Relaxed structures: I4/mmm Sr4As2O(001) on Fm-3m RbBr(100)

1 cell of Sr4As2O(001) on 1 of RbBr(100), with [100] along [011]; the film is strained by +0.2% and +0.2% in the plane and +0.1% along its normal. The learned potential PET-MAD placed the film on the substrate, for up to three pairs of terminations. DFT then relaxed up to 6 Å on each side of the interface, with the rest of the substrate held and the rest of the film rigid, and the same atoms of each slab alone.

The interface (6 As, 6 Br, 3 O, 6 Rb and 12 Sr atoms), relaxed in r2SCAN+rVV10:
33
Lattice="4.8483 0 0 0 4.8483 0 0 0 56" pbc="T T F"
Rb 2.424 2.425 6.974
Br 4.847 4.847 6.973
Rb 0.011 0.009 10.388
Br 2.419 2.424 10.396
Br 0 0 13.828
Rb 2.424 2.424 13.828
Rb 0 0 17.256
Br 2.424 2.424 17.256
Rb 2.422 2.402 20.673
Br 4.846 4.826 20.709
Br 2.421 2.378 24.099
Rb 4.845 4.802 24.194
Sr 2.421 2.372 27.207
As 4.846 4.795 27.729
O 2.421 2.371 29.87
Sr 4.845 2.371 29.937
Sr 2.421 4.795 29.937
As 4.846 4.795 32.172
Sr 2.421 2.371 32.782
Sr 4.846 4.795 35.286
As 2.421 2.371 35.896
Sr 4.846 2.371 38.113
Sr 2.421 4.795 38.113
O 4.846 4.795 38.113
As 2.421 2.371 40.329
Sr 4.846 4.795 40.939
Sr 2.421 2.371 43.443
As 4.846 4.795 44.053
Sr 4.846 2.372 46.295
Sr 2.419 4.794 46.293
O 2.423 2.37 46.407
As 4.844 4.79 48.487
Sr 2.422 2.38 49.018

The strained slab of I4/mmm Sr4As2O(001) alone (6 As, 3 O and 12 Sr atoms), relaxed in r2SCAN+rVV10:
21
Lattice="4.8483 0 0 0 4.8483 0 0 0 35.84" pbc="T T F"
Sr 2.424 2.373 7.031
As 4.846 4.794 7.537
O 2.423 2.371 9.612
Sr 4.847 2.37 9.732
Sr 2.422 4.795 9.734
As 4.848 4.795 11.988
Sr 2.424 2.371 12.598
Sr 4.848 4.795 15.102
As 2.424 2.371 15.712
Sr 4.848 2.371 17.928
Sr 2.424 4.795 17.928
O 4.848 4.795 17.928
As 2.424 2.371 20.145
Sr 4.848 4.795 20.755
Sr 2.424 2.371 23.259
As 4.848 4.795 23.869
Sr 0 2.371 26.11
Sr 2.421 4.794 26.108
O 2.425 2.37 26.222
As 4.847 4.79 28.303
Sr 2.424 2.38 28.833
